Relaxed structures: amorphous As5Te90S5

A learned potential made each cell by melting and quenching, and DFT then relaxed it at 0 K.

A cell of the glass, with its volume free (As4S5Te88), relaxed in r2SCAN+rVV10:
97
Lattice="15.1291 0 0 0 15.1291 0 0 0 15.1291" pbc="T T T"
Te 3.671 4.65 0.033
Te 7.373 7.428 0.113
Te 8.48 11.975 0.241
Te 12.931 12.483 0.161
Te 12.718 3.49 0.425
Te 5.266 11.121 0.36
Te 7.973 3.29 0.451
Te 2.453 10.688 0.553
Te 12.361 6.398 1.362
Te 1.556 13.297 1.707
Te 9.644 9.682 1.819
Te 4.765 1.823 2.078
Te 7.838 13.94 2.161
Te 10.771 0.302 2.289
Te 4.982 14.228 2.356
Te 14.882 6.937 2.511
As 14.24 12.608 2.511
Te 0.859 4.424 2.641
Te 0.872 0.839 2.964
S 14.438 10.439 3.003
Te 5.225 8.745 3.213
Te 9.117 2.39 3.329
Te 7.724 5.889 3.388
Te 2.588 9.512 3.449
Te 10.636 7.158 3.465
Te 13.573 2.387 3.667
Te 10.902 11.286 3.675
Te 4.894 6.025 3.75
S 12.366 0.239 4.047
S 5.201 2.849 4.261
Te 8.405 11.907 4.809
Te 10.921 3.489 5.037
As 3.272 2.232 5.374
Te 1.664 4.492 5.437
Te 8.243 7.923 5.433
Te 5.099 12.23 5.423
Te 14.222 10.769 5.53
Te 0.385 15.049 5.615
Te 1.289 12.487 5.768
Te 2.305 8.125 6.095
Te 8.922 14.67 6.326
Te 13.829 5.528 6.358
Te 5.365 14.806 6.5
Te 12.086 7.792 6.674
Te 11.513 13.571 6.826
Te 4.816 6.568 6.872
Te 7.062 4.562 7.156
As 9.289 6.184 7.154
Te 8.546 10.421 7.223
S 4.053 2.566 7.46
Te 9.649 2.031 7.55
Te 5.502 10.523 7.585
Te 2.458 10.157 7.975
Te 12.374 0.821 8.23
Te 2.373 4.362 8.414
Te 1.124 1.796 8.641
Te 13.884 10.926 8.789
Te 14.656 14.169 8.884
Te 14.708 5.472 9.037
Te 5.053 13.511 9.071
Te 8.49 7.712 9.154
Te 11.267 12.012 9.211
Te 12.804 8.367 9.275
S 10.757 4.838 9.656
Te 4.96 7.591 9.659
Te 6.977 4.069 9.896
Te 8.229 1.236 10.05
Te 14.023 2.666 10.143
Te 2.204 7.941 10.106
Te 8.719 13.517 10.5
Te 4.998 0.652 10.68
Te 1.97 12.469 10.655
As 9.143 5.752 10.868
Te 7.458 9.934 11.464
Te 2.37 1.214 11.567
Te 10.603 2.853 11.648
Te 4.392 11.361 11.574
Te 1.492 5.515 11.698
Te 14.27 15.109 11.664
Te 11.146 13.881 11.886
Te 4.761 4.495 12.6
Te 11 7.531 12.642
Te 6.361 7.555 12.632
Te 9.935 10.171 12.693
Te 14.842 9.559 12.777
Te 0.185 12.417 12.808
Te 12.558 4.594 12.959
Te 6.808 2.634 13.137
Te 5.271 13.113 13.502
Te 10.277 0.743 13.649
Te 0.417 6.674 14.008
Te 2.825 0.35 14.228
Te 13.55 0.886 14.514
Te 12.696 9.824 14.622
Te 9.412 5.628 14.675
Te 0.886 2.194 14.927
Te 2.945 7.289 15.029

A cell of the glass, with its volume free (As6S5Te91), relaxed in r2SCAN+rVV10:
102
Lattice="15.4033 0 0 0 15.4033 0 0 0 15.4033" pbc="T T T"
Te 13.601 5.466 0.042
Te 9.675 2.694 0.639
Te 12.251 7.869 0.78
Te 7.251 9.092 0.848
Te 1.134 6.611 1.302
Te 3.512 8.269 1.372
Te 10.304 10.557 1.504
Te 4.997 5.787 1.58
Te 5.303 11.111 1.553
Te 3.036 14.008 1.644
Te 1.499 10.801 1.749
Te 6.923 14.022 1.973
Te 2.649 2.817 2.266
Te 14.997 8.855 2.324
Te 14.853 2.486 2.358
Te 5.37 2.477 2.632
Te 12.508 4.06 2.676
Te 8.643 0.774 2.801
Te 12.798 0.01 2.987
Te 12.367 11.534 3.222
Te 8.994 5.536 3.289
Te 10.469 14.04 3.474
Te 6.589 6.987 3.672
Te 1.269 14.611 3.705
Te 13.898 6.052 4.046
Te 5.105 11.223 4.308
Te 2.054 5.434 4.491
Te 3.864 8.672 4.614
As 12.109 9.272 4.656
Te 0.051 12.307 4.665
Te 9.508 9.133 5.198
Te 8.262 3.593 5.274
Te 14.019 0.139 5.52
Te 4.212 4.394 5.827
Te 6.501 14.813 5.801
Te 8.708 11.694 5.933
Te 3.002 1.903 5.986
Te 14.227 2.859 6.12
Te 11.932 6.144 6.142
Te 0.853 7.465 6.131
Te 10.916 2.873 6.273
S 13.065 10.009 6.575
Te 1.682 11.411 6.758
Te 10.253 0.27 6.924
As 12.467 12.169 6.855
Te 7.699 5.796 7.119
Te 4.07 8.478 7.515
Te 5.251 13.09 7.548
Te 6.54 1.679 7.664
Te 2.584 13.813 7.73
Te 1.01 2.268 7.866
Te 14.56 6.049 7.931
Te 6.773 8.672 7.989
Te 10.181 12.074 8.289
Te 10.405 5.949 8.843
Te 10.245 8.923 8.842
As 14.118 12.421 8.772
S 13.452 14.608 8.89
Te 8.746 0.715 9.225
Te 6.443 4.411 9.196
Te 3.56 5.568 9.399
Te 3.303 1.302 9.957
Te 6.968 10.651 10.131
Te 0.928 6.395 10.19
Te 12.635 2.246 10.306
Te 12.74 5.662 10.38
Te 4.368 11.374 10.415
S 12.891 11.385 10.373
Te 0.857 9.381 10.586
As 13.138 15.123 11.057
Te 3.971 3.624 11.373
Te 0.946 12.297 11.422
Te 10.661 14.325 11.463
Te 1.107 0.659 11.592
Te 14.987 2.936 11.644
Te 10.149 8.887 11.588
Te 3.43 8.966 11.68
Te 8.431 4.574 11.994
Te 12.723 8.078 12.09
As 13.83 12.458 12.145
Te 6.454 7.913 12.191
Te 7.66 1.651 12.434
Te 6.945 14.218 12.594
S 2.781 6.562 13.295
S 14.865 6.079 13.351
Te 4.225 14.085 13.469
Te 7.091 10.257 13.741
Te 10.436 0.84 13.787
Te 6.52 5.61 13.803
Te 10.62 4.599 13.979
Te 13.485 10.444 13.98
Te 3.885 1.441 14.107
As 1.017 7.562 14.068
Te 1.672 11.148 14.335
Te 11.087 11.828 14.545
Te 1.333 13.902 14.834
Te 12.941 15.204 14.899
Te 14.611 2.028 15.024
Te 9.753 7.06 15.015
Te 8.099 13.197 15.013
Te 6.348 2.146 15.192
Te 2.682 4.295 15.263

A cell of the glass, with its volume free (As4S5Te88), relaxed in r2SCAN+rVV10:
97
Lattice="15.2037 0 0 0 15.2037 0 0 0 15.2037" pbc="T T T"
Te 11.276 13.367 0.107
S 1.438 6.462 0.539
Te 7.163 11.556 0.554
Te 7.061 5.616 0.674
Te 3.965 5.799 0.693
S 1.043 14.168 0.724
Te 7.273 1.535 0.989
Te 11.994 3.189 1.047
Te 15.18 11.148 1.242
Te 9.559 8.009 1.358
Te 1.088 3.001 1.468
Te 13.899 8.649 1.475
Te 4.077 14.189 1.646
Te 4.579 8.216 2.026
Te 11.433 9.965 2.143
Te 0.251 0.527 2.362
Te 11.604 0.502 3.044
Te 9.316 2.272 2.999
Te 12.601 5.173 3.005
Te 4.46 3.549 3.097
Te 9.247 12.455 3.062
Te 13.519 12.452 3.123
Te 7.142 4.668 3.296
Te 4.097 11.236 3.355
Te 6.199 14.852 3.397
Te 10.17 6.313 3.567
Te 1.672 10.085 3.897
Te 7.132 11.936 4.745
Te 2.725 5.671 4.839
Te 4.654 1.45 5.028
Te 0.726 3.64 5.01
Te 10.973 13.717 4.979
As 14.204 10.886 5.19
Te 7.959 9.202 5.27
S 14.215 7.203 5.359
As 1.343 13.534 5.376
Te 12.583 2.581 5.477
Te 5.447 7.429 5.459
Te 8.824 1.054 5.908
Te 3.623 12.41 6.301
Te 11.839 10.388 6.361
Te 7.129 3.223 6.464
S 14.922 12.521 6.594
S 1.491 0.175 6.706
Te 1.026 7.054 6.825
Te 2.253 9.62 6.753
Te 8.95 5.321 6.945
Te 12.472 6.9 6.97
Te 12.971 0.412 7.25
Te 3.751 3.453 7.445
Te 0.898 3.545 7.803
Te 13.005 4.244 7.762
Te 8.546 9.298 7.938
Te 8.788 12.248 7.98
Te 5.743 6.83 8.051
Te 8.781 0.081 8.616
Te 4.644 1.215 8.835
Te 5.91 12.631 8.805
As 0.962 14.597 8.797
Te 12.479 11.601 8.962
Te 2.834 12.67 9.091
Te 3.328 7.813 9.22
Te 9.995 4.75 9.446
Te 11.371 0.73 9.476
Te 13.045 9.255 10.261
Te 1.787 1.339 10.377
Te 9.52 11.759 10.637
Te 6.145 2.416 10.851
Te 13.663 5.84 10.943
Te 0.585 9.767 10.95
Te 8.179 6.071 11.122
Te 6.676 11.358 11.196
Te 14.332 1.58 11.261
Te 4.455 6.231 11.493
Te 12.906 13.201 11.602
Te 3.584 10.522 11.797
Te 0.941 5.309 11.852
Te 10.162 7.724 12.168
Te 0.517 13.188 12.206
Te 4.137 3.569 12.325
Te 11.974 4.159 12.38
Te 9.256 0.984 12.477
Te 5.791 14.07 12.789
Te 6.324 7.996 13.298
Te 11.963 11.346 13.362
Te 3.252 12.786 13.381
Te 14.931 8.966 13.572
Te 0.017 0.319 13.741
As 1.716 7.257 13.68
Te 11.623 0.546 13.877
Te 8.567 9.83 14.083
Te 8.107 3.269 14.196
Te 11.001 6.086 14.226
Te 8.244 13.657 14.237
Te 4.338 9.375 14.595
Te 4.635 0.791 14.724
Te 14.314 3.599 14.718

A cell of the glass, with its volume free (As6S5Te91), relaxed in r2SCAN+rVV10:
102
Lattice="15.3292 0 0 0 15.3292 0 0 0 15.3292" pbc="T T T"
Te 12.332 1.066 0.042
S 3.102 5.583 0.104
Te 8.837 3.623 0.439
Te 10.305 12.751 0.743
Te 5.733 10.157 0.91
Te 1.714 10.661 0.906
Te 0.249 14.762 0.973
Te 0.184 7.499 1.175
Te 2.582 13.302 1.366
Te 6.368 4.254 1.499
Te 12.452 10.377 1.516
Te 7.341 7.92 1.924
Te 8.687 0.923 2.447
Te 2.913 2.388 2.723
Te 11.811 0.434 2.802
Te 5.643 1.697 2.797
Te 14.584 12.041 2.789
Te 0.357 5.365 3.009
S 4.04 9.178 3.043
Te 12.025 3.47 3.428
Te 9.228 10.304 3.547
Te 8.672 5.774 3.615
Te 4.759 11.912 3.936
Te 14.433 15.231 3.934
Te 4.589 5.533 4.048
As 5.635 8.031 4.025
Te 8.079 14.075 4.077
Te 12.73 6.179 4.484
Te 14.695 9.805 4.574
Te 14.437 2.636 4.709
Te 11.135 12.148 4.697
Te 5.2 14.558 4.919
Te 9.036 2.936 5.007
Te 2.083 6.088 5.068
Te 7.043 10.798 5.174
Te 2.182 14.556 5.257
Te 2.252 2.003 5.362
Te 10.292 6.961 5.564
Te 1.922 10.979 5.551
Te 6.471 2.594 6.108
Te 12.646 10.591 6.494
Te 10.46 1.033 6.586
Te 4.437 8.929 6.78
Te 13.852 14.014 7.042
Te 9.362 12.99 7.28
Te 14.609 5.737 7.418
Te 6.557 7.292 7.567
Te 14.542 1.34 7.768
Te 9.435 4.865 7.778
Te 11.763 3.138 7.86
Te 14.907 8.461 7.96
Te 3.545 5.083 8.093
Te 5.105 12.736 8.085
Te 1.474 11.37 8.235
Te 8.296 9.256 8.594
Te 3.712 1.64 8.675
Te 7.597 2.641 8.694
Te 7.268 14.366 8.656
Te 10.996 11.647 9.131
Te 2.533 14.614 9.332
Te 1.104 4.818 9.355
Te 11.491 6.8 9.381
Te 3.142 9.146 9.381
Te 13.035 13.598 9.725
Te 4.863 6.493 10.193
Te 0.103 0.446 10.336
Te 13.347 8.83 10.361
Te 4.925 11.502 10.655
Te 9.247 7.846 10.773
Te 5.101 2.552 10.939
Te 9.39 0.598 11.12
As 11.859 4.337 11.178
Te 8.702 3.936 11.302
S 14.034 5.135 11.455
Te 15.22 11.165 11.485
Te 6.168 13.927 11.7
S 3.197 6.079 12.045
Te 12.683 1.839 12.246
Te 1.467 8.928 12.163
Te 6.341 8.794 12.296
As 14.89 3.289 12.439
Te 9.135 13.461 12.37
Te 2.956 1.913 12.661
Te 1.885 12.89 12.739
S 11.744 13.673 12.655
Te 11.575 9.952 12.924
Te 10.63 5.425 13.249
Te 8.217 2.049 13.389
Te 0.081 14.835 13.413
As 4.415 4.996 13.611
Te 6.669 6.464 13.801
Te 7.558 10.55 14.113
Te 4.73 13.553 14.122
Te 3.476 9.755 14.199
Te 13.919 10.695 14.312
As 1.125 6.072 14.471
Te 4.405 0.913 14.739
As 12.453 13.707 14.743
Te 12.694 6.323 15.035
Te 14.907 3.943 15.053
Te 10.779 8.452 15.136
Te 8.371 14.683 15.243

A cell of the glass, with its volume free (As4S5Te88), relaxed in r2SCAN+rVV10:
97
Lattice="15.1295 0 0 0 15.1295 0 0 0 15.1295" pbc="T T T"
Te 8.966 10.805 0.1
Te 6.148 10.405 0.221
Te 13.439 3.327 0.52
Te 6.886 7.34 0.794
Te 13.294 8.159 0.805
Te 8.823 13.46 1.028
Te 0.046 1.124 1.094
Te 5.906 0.298 1.538
Te 7.473 4.594 1.5
Te 12.449 11.119 1.688
Te 0.633 13.014 1.74
Te 11.542 13.811 1.694
Te 4.266 4.739 1.801
Te 10.174 4.933 2.016
Te 8.246 1.151 2.761
Te 1.041 4.929 2.823
Te 1.564 10.792 3.089
Te 0.611 7.578 3.246
Te 13.59 3.787 3.37
Te 4.858 7.074 3.476
Te 4.184 2.668 3.561
S 4.976 11.904 3.726
Te 9.696 8.094 3.759
Te 2.388 14.561 3.895
S 13.548 14.514 4.121
Te 9.191 10.784 4.265
As 6.992 3.498 4.442
Te 11.222 2.168 4.583
As 11.519 13.775 4.756
Te 12.195 7.655 4.861
As 3.017 12.23 4.878
Te 7.728 14.112 4.874
Te 5.844 10.077 5.041
Te 9.549 4.264 5.213
Te 12.142 11.169 5.151
Te 6.338 5.974 5.552
Te 3.188 8.969 5.936
Te 0.422 7.749 5.987
S 14.48 11.766 5.998
S 1.536 2.662 6.149
Te 4.248 15.067 6.058
Te 3.403 4.183 6.19
As 14.35 13.997 6.253
Te 14.246 4.529 6.583
Te 7.823 11.964 6.867
Te 8.562 0.759 7.03
Te 6.307 2.5 6.971
S 12.235 14.168 7.068
Te 12.977 2.089 7.221
Te 11.972 6.099 7.23
Te 2.33 0.811 7.925
Te 9.422 8.735 8.416
Te 6.604 9.334 8.408
Te 12.966 8.753 8.539
Te 2.959 9.692 8.625
Te 1.437 12.008 8.666
Te 7.856 4.803 8.784
Te 2.966 4.96 8.949
Te 9.857 2.815 9.145
Te 7.594 13.87 9.234
Te 10.546 12.275 9.552
Te 14.663 1.978 9.692
Te 14.144 14.226 9.723
Te 5.414 7.315 9.895
Te 3.165 13.794 9.891
Te 4.052 2.673 10.103
Te 13.044 11.185 10.168
Te 9.253 6.777 10.311
Te 15.086 5.01 10.411
Te 11.437 14.903 10.888
Te 12.426 5.222 11.167
Te 12.371 8.082 11.224
Te 6.97 11.754 11.277
Te 8.264 2.621 11.453
Te 5.403 4.271 12.043
Te 0.262 8.754 11.989
Te 0.575 13.839 12.145
Te 12.891 2.004 12.271
Te 2.87 10.059 12.266
Te 9.615 11.374 12.276
Te 5.566 8.383 12.474
Te 4.82 0.362 12.614
Te 9.143 0.321 12.748
Te 1.165 3.741 12.697
Te 3.158 5.636 13.067
Te 7.968 6.977 13.295
Te 5.771 12.952 13.595
Te 13.514 14.018 13.884
Te 13.106 11.285 14.032
Te 0.15 7.141 14.197
Te 10.996 7.932 14.327
Te 10.915 5.09 14.418
Te 6.009 2.12 14.456
Te 11.042 1.787 14.566
Te 2.304 1.36 14.744
Te 2.688 13.115 14.919
Te 2.814 10.276 15.042

A cell of the glass, with its volume free (As6S5Te91), relaxed in r2SCAN+rVV10:
102
Lattice="15.3661 0 0 0 15.3661 0 0 0 15.3661" pbc="T T T"
Te 5.214 7.876 0.044
Te 4.253 1.802 0.061
Te 8.197 1.529 0.424
Te 9.016 5.657 0.379
Te 11.873 11.62 0.532
Te 14.856 6.749 0.56
Te 2.753 12.769 0.875
Te 10.297 13.942 0.926
Te 6.577 13.504 1.122
Te 3.239 6.27 1.167
Te 0.36 2.202 1.273
Te 13.025 4.962 1.401
Te 11.014 7.35 1.465
Te 13.319 0.631 1.604
Te 9.178 9.638 1.808
Te 0.89 10.89 1.833
Te 4.912 11.411 2.03
Te 5.136 0.265 2.333
Te 2.961 3.443 2.303
Te 14.574 13.624 2.377
Te 6.585 4.087 2.845
Te 13.513 9.221 2.824
As 8.049 1.928 3.072
Te 7.042 8.318 3.074
Te 1.641 14.718 3.321
Te 2.631 9.066 3.415
Te 10.021 14.092 3.692
S 10.043 2.816 3.761
Te 14.711 3.097 3.943
As 9.682 5.071 3.88
As 7.885 12.565 4.171
Te 1.5 4.984 4.326
S 14.259 7.513 4.387
Te 12.189 10.89 4.626
Te 4.226 6.796 4.734
S 11.744 5.096 4.899
Te 4.979 3.133 4.954
Te 6.512 14.558 5.285
Te 0.59 0.935 5.369
As 12.195 7.262 5.354
Te 8.621 7.966 5.413
Te 13.902 12.838 5.507
S 8.307 5.587 5.691
Te 1.931 10.538 5.746
Te 4.34 12.955 5.875
Te 8.812 11.346 6.368
Te 9.82 0.191 6.758
Te 6.85 2.605 6.853
Te 6.506 9.839 7.133
Te 1.551 8.186 7.2
Te 0.744 4.689 7.324
Te 12.394 0.428 7.526
Te 4.207 7.181 7.518
Te 12.684 3.301 7.683
Te 13.144 6.847 7.794
Te 1.974 14.588 7.929
Te 2.801 2.839 8.12
Te 10.074 3.907 8.312
Te 13.877 12.13 8.286
Te 6.863 5.032 8.397
Te 4.965 11.805 8.407
Te 10.49 7.001 8.809
Te 1.257 11.995 8.774
Te 11.331 9.789 8.92
Te 8.281 14.338 8.942
Te 4.864 0.556 9.101
Te 0.259 0.812 9.614
Te 0.137 4.964 10.149
Te 1.171 8.89 10.053
As 2.949 4.47 10.246
Te 7.74 8.11 10.242
Te 7.371 1.358 10.332
Te 10.608 13.573 10.332
Te 9.106 10.66 10.451
Te 13.261 3.06 10.707
Te 5.729 4.022 10.709
Te 10.369 1.977 10.829
Te 3.593 7.787 10.931
Te 14.19 14.272 11.026
Te 3.522 14.657 11.266
Te 5.165 10.263 11.42
Te 13.285 10.219 11.806
S 2.702 3.085 11.989
Te 9.232 4.549 11.985
Te 12.603 7.546 12.189
Te 6.987 12.565 12.305
Te 10.344 15.093 12.689
Te 8.246 7.208 12.87
Te 14.951 6.406 13.116
Te 3.25 11.482 13.143
Te 5.474 6.125 13.18
Te 1.561 9.228 13.178
Te 5.284 14.555 13.358
Te 13.741 2.596 13.508
Te 10.473 10.865 13.51
Te 14.217 15.2 13.704
Te 2.734 4.792 13.834
As 10.796 4.603 14.133
Te 14.691 10.674 14.245
Te 1.742 0.565 14.546
Te 7.862 10.914 14.693
Te 10.81 2.05 14.958
